Relaxed structures: P4/nmm PbClF(001) on P63mc CdS(10-10)

5 cells of PbClF(001) on 3 of CdS(10-10), with [100] along [1-210]; the film is strained by +1.5% and −0.8% in the plane and −0.3% along its normal. The learned potential PET-MAD placed the film on the substrate, for up to three pairs of terminations. DFT then relaxed up to 6 Å on each side of the interface, with the rest of the substrate held and the rest of the film rigid, and the same atoms of each slab alone.

The interface (36 Cd, 30 Cl, 30 F, 30 Pb and 36 S atoms), relaxed in r2SCAN+rVV10:
162
Lattice="4.1492 0 0 0 20.2823 0 0 0 56" pbc="T T F"
S 2.075 4.019 7.423
S 2.075 10.78 7.423
S 2.075 17.541 7.423
Cd 2.078 6.305 8.175
Cd 2.078 13.066 8.175
Cd 2.078 19.826 8.175
Cd 0 3.365 8.664
Cd 0 10.125 8.664
Cd 0 16.886 8.664
S 0.002 0.775 8.812
S 0.002 7.536 8.812
S 0.002 14.296 8.812
S 0 4.176 11.129
S 0 10.937 11.129
S 0 17.698 11.129
Cd 0 6.713 11.232
Cd 0 13.474 11.232
Cd 0 20.235 11.232
S 2.075 0.842 12.356
Cd 2.075 3.383 12.356
S 2.075 7.603 12.356
Cd 2.075 10.144 12.356
S 2.075 14.364 12.356
Cd 2.075 16.905 12.356
Cd 2.075 0.003 14.751
S 2.075 4.223 14.751
Cd 2.075 6.763 14.751
S 2.075 10.984 14.751
Cd 2.075 13.524 14.751
S 2.075 17.744 14.751
S 0 0.842 15.949
Cd 0 3.383 15.949
S 0 7.603 15.949
Cd 0 10.144 15.949
S 0 14.364 15.949
Cd 0 16.905 15.949
Cd 0 0.003 18.344
S 0 4.223 18.344
Cd 0 6.763 18.344
S 0 10.984 18.344
Cd 0 13.524 18.344
S 0 17.744 18.344
S 2.075 0.842 19.542
Cd 2.075 3.383 19.542
S 2.075 7.603 19.542
Cd 2.075 10.144 19.542
S 2.075 14.364 19.542
Cd 2.075 16.905 19.542
Cd 2.075 0.003 21.938
S 2.075 4.223 21.938
Cd 2.075 6.763 21.938
S 2.075 10.984 21.938
Cd 2.075 13.524 21.938
S 2.075 17.744 21.938
Cd 0.001 10.03 23.002
Cd 4.149 3.382 23.133
S 0.003 14.371 23.103
Cd 0 16.897 23.077
S 0.004 0.815 23.196
S 0.006 7.517 23.182
S 3.961 10.966 25.337
Cd 0.035 13.478 25.492
S 0.001 17.63 25.531
S 4.131 4.26 25.557
Cd 0.044 20.22 25.63
Cd 0.04 6.883 25.697
Cd 2.071 16.405 26.203
Cd 2.049 3.058 26.335
Cd 1.865 10.046 26.36
S 2.121 0.663 26.841
S 2.108 14.045 26.767
S 2.118 7.667 26.872
Cl 0.307 10.699 28.847
Cl 0.123 2.727 29.009
Cl 0.112 18.79 29.086
Cl 0.114 6.534 29.303
Cl 0.107 14.939 29.285
Pb 2.169 0.563 29.986
Pb 2.181 8.577 30.049
Pb 2.167 12.851 30.078
Pb 2.196 4.629 30.297
Pb 2.194 16.837 30.31
F 2.227 10.758 31.52
F 0.144 12.74 31.528
F 0.119 0.596 31.554
F 2.195 2.585 31.628
F 0.147 8.72 31.558
F 2.191 18.883 31.643
F 0.12 4.603 31.711
F 2.194 6.68 31.678
F 2.19 14.759 31.67
F 0.116 16.85 31.72
Pb 0.13 10.721 32.966
Pb 0.119 2.564 33.084
Pb 0.124 6.696 33.141
Pb 0.12 14.76 33.149
Pb 0.117 18.907 33.094
Cl 2.199 0.59 34.135
Cl 2.199 4.647 34.135
Cl 2.199 8.703 34.135
Cl 2.199 12.759 34.135
Cl 2.199 16.816 34.135
Cl 0.124 2.618 36.27
Cl 0.124 6.675 36.27
Cl 0.124 10.731 36.27
Cl 0.124 14.788 36.27
Cl 0.124 18.844 36.27
Pb 2.199 0.59 37.312
Pb 2.199 4.647 37.312
Pb 2.199 8.703 37.312
Pb 2.199 12.759 37.312
Pb 2.199 16.816 37.312
F 0.124 0.59 38.789
F 2.199 2.618 38.789
F 0.124 4.647 38.789
F 2.199 6.675 38.789
F 0.124 8.703 38.789
F 2.199 10.731 38.789
F 0.124 12.759 38.789
F 2.199 14.788 38.789
F 0.124 16.816 38.789
F 2.199 18.844 38.789
Pb 0.124 2.618 40.266
Pb 0.124 6.675 40.266
Pb 0.124 10.731 40.266
Pb 0.124 14.788 40.266
Pb 0.124 18.844 40.266
Cl 2.199 0.59 41.308
Cl 2.199 4.647 41.308
Cl 2.199 8.703 41.308
Cl 2.199 12.759 41.308
Cl 2.199 16.816 41.308
Cl 0.124 2.618 43.443
Cl 0.124 6.675 43.443
Cl 0.124 10.731 43.443
Cl 0.124 14.788 43.443
Cl 0.124 18.844 43.443
Pb 2.2 0.591 44.504
Pb 2.2 4.648 44.504
Pb 2.2 8.704 44.504
Pb 2.2 12.761 44.504
Pb 2.2 16.817 44.504
F 0.127 0.594 45.977
F 2.205 2.621 45.985
F 0.127 4.65 45.977
F 2.205 6.678 45.985
F 0.127 8.706 45.977
F 2.205 10.734 45.985
F 0.127 12.763 45.977
F 2.205 14.791 45.985
F 0.127 16.819 45.977
F 2.205 18.847 45.985
Pb 0.117 2.612 47.47
Pb 0.117 6.669 47.47
Pb 0.117 10.725 47.47
Pb 0.117 14.782 47.47
Pb 0.117 18.838 47.47
Cl 2.203 0.601 48.544
Cl 2.203 4.657 48.544
Cl 2.203 8.714 48.544
Cl 2.203 12.77 48.544
Cl 2.203 16.827 48.544

The strained slab of P4/nmm PbClF(001) alone (30 Cl, 30 F and 30 Pb atoms), relaxed in r2SCAN+rVV10:
90
Lattice="4.1492 0 0 0 20.2823 0 0 0 33.6" pbc="T T F"
Cl 0.121 2.622 7.086
Cl 0.121 6.677 7.087
Cl 0.121 10.733 7.086
Cl 0.121 14.79 7.086
Cl 0.121 18.846 7.085
Pb 2.189 0.586 8.154
Pb 2.189 4.642 8.155
Pb 2.189 8.698 8.155
Pb 2.189 12.755 8.155
Pb 2.19 16.811 8.155
F 0.12 0.588 9.623
F 2.193 2.618 9.627
F 0.119 4.646 9.622
F 2.193 6.675 9.629
F 0.12 8.702 9.623
F 2.193 10.731 9.63
F 0.12 12.758 9.623
F 2.193 14.787 9.629
F 0.12 16.815 9.623
F 2.194 18.844 9.629
Pb 0.118 2.617 11.096
Pb 0.118 6.673 11.098
Pb 0.118 10.73 11.098
Pb 0.118 14.786 11.097
Pb 0.119 18.843 11.098
Cl 2.192 0.588 12.146
Cl 2.192 4.645 12.146
Cl 2.192 8.701 12.146
Cl 2.192 12.758 12.146
Cl 2.192 16.814 12.146
Cl 0.118 2.616 14.281
Cl 0.118 6.673 14.281
Cl 0.118 10.729 14.281
Cl 0.118 14.786 14.281
Cl 0.118 18.842 14.281
Pb 2.192 0.588 15.323
Pb 2.192 4.645 15.323
Pb 2.192 8.701 15.323
Pb 2.192 12.758 15.323
Pb 2.192 16.814 15.323
F 0.118 0.588 16.8
F 2.192 2.616 16.8
F 0.118 4.645 16.8
F 2.192 6.673 16.8
F 0.118 8.701 16.8
F 2.192 10.729 16.8
F 0.118 12.758 16.8
F 2.192 14.786 16.8
F 0.118 16.814 16.8
F 2.192 18.842 16.8
Pb 0.118 2.616 18.277
Pb 0.118 6.673 18.277
Pb 0.118 10.729 18.277
Pb 0.118 14.786 18.277
Pb 0.118 18.842 18.277
Cl 2.192 0.588 19.319
Cl 2.192 4.645 19.319
Cl 2.192 8.701 19.319
Cl 2.192 12.758 19.319
Cl 2.192 16.814 19.319
Cl 0.118 2.616 21.454
Cl 0.118 6.673 21.454
Cl 0.118 10.729 21.454
Cl 0.118 14.786 21.454
Cl 0.118 18.842 21.454
Pb 2.193 0.589 22.515
Pb 2.193 4.646 22.515
Pb 2.193 8.702 22.515
Pb 2.193 12.759 22.515
Pb 2.193 16.815 22.515
F 0.121 0.592 23.988
F 2.198 2.619 23.996
F 0.121 4.648 23.988
F 2.198 6.676 23.996
F 0.121 8.704 23.988
F 2.198 10.732 23.996
F 0.121 12.761 23.988
F 2.198 14.789 23.996
F 0.121 16.817 23.988
F 2.198 18.845 23.996
Pb 0.111 2.61 25.481
Pb 0.111 6.667 25.481
Pb 0.111 10.723 25.481
Pb 0.111 14.78 25.481
Pb 0.111 18.836 25.481
Cl 2.197 0.599 26.555
Cl 2.197 4.655 26.555
Cl 2.197 8.712 26.555
Cl 2.197 12.768 26.555
Cl 2.197 16.825 26.555
